Relaxed structures: Fr2ZnTe2

In Fr2ZnTe2, every Zn atom was replaced by Mg, Ca or Cd. Each began in the structure of Fr2ZnTe2, and the atoms and the lattice relaxed within its symmetry.

Fr2ZnTe2 (Ibam), relaxed in PBEsol:
{"group": "Ibam", "cell": {"a": 7.845, "b": 15.299, "c": 7.132}, "sites": [["Fr", "8j", 0.1773, 0.356, 0.5], ["Te", "8j", 0.1749, 0.0965, 0.5], ["Zn", "4a", 0, 0, 0.25]]}

Fr2ZnTe2 (Ibam), relaxed in r2SCAN+SOC:
{"group": "Ibam", "cell": {"a": 8.003, "b": 15.561, "c": 7.229}, "sites": [["Fr", "8j", 0.1756, 0.3552, 0.5], ["Te", "8j", 0.1731, 0.0954, 0.5], ["Zn", "4a", 0, 0, 0.25]]}

Fr2MgTe2 (Ibam), relaxed in PBEsol:
{"group": "Ibam", "cell": {"a": 8.017, "b": 15.469, "c": 7.282}, "sites": [["Fr", "8j", 0.1706, 0.3534, 0.5], ["Mg", "4a", 0, 0, 0.25], ["Te", "8j", 0.1853, 0.1007, 0.5]]}

Fr2CaTe2 (Ibam), relaxed in PBEsol:
{"group": "Ibam", "cell": {"a": 8.328, "b": 15.49, "c": 7.684}, "sites": [["Ca", "4a", 0, 0, 0.25], ["Fr", "8j", 0.1587, 0.3524, 0.5], ["Te", "8j", 0.201, 0.1053, 0.5]]}

Fr2CdTe2 (Ibam), relaxed in r2SCAN+SOC:
{"group": "Ibam", "cell": {"a": 8.117, "b": 15.746, "c": 7.532}, "sites": [["Cd", "4a", 0, 0, 0.25], ["Fr", "8j", 0.1766, 0.3557, 0.5], ["Te", "8j", 0.1855, 0.1012, 0.5]]}

Fr2CdTe2 (Ibam), held on the lattice of Fr2ZnTe2, relaxed in r2SCAN:
{"group": "Ibam", "cell": {"a": 8.013, "b": 15.589, "c": 7.231}, "sites": [["Cd", "4a", 0, 0, 0.25], ["Fr", "8j", 0.1717, 0.3544, 0.5], ["Te", "8j", 0.1893, 0.1032, 0.5]]}

Fr2CdTe2 (Ibam), held on the lattice of Fr2ZnTe2, relaxed in PBEsol:
{"group": "Ibam", "cell": {"a": 7.844, "b": 15.297, "c": 7.132}, "sites": [["Cd", "4a", 0, 0, 0.25], ["Fr", "8j", 0.1741, 0.3551, 0.5], ["Te", "8j", 0.1917, 0.1044, 0.5]]}
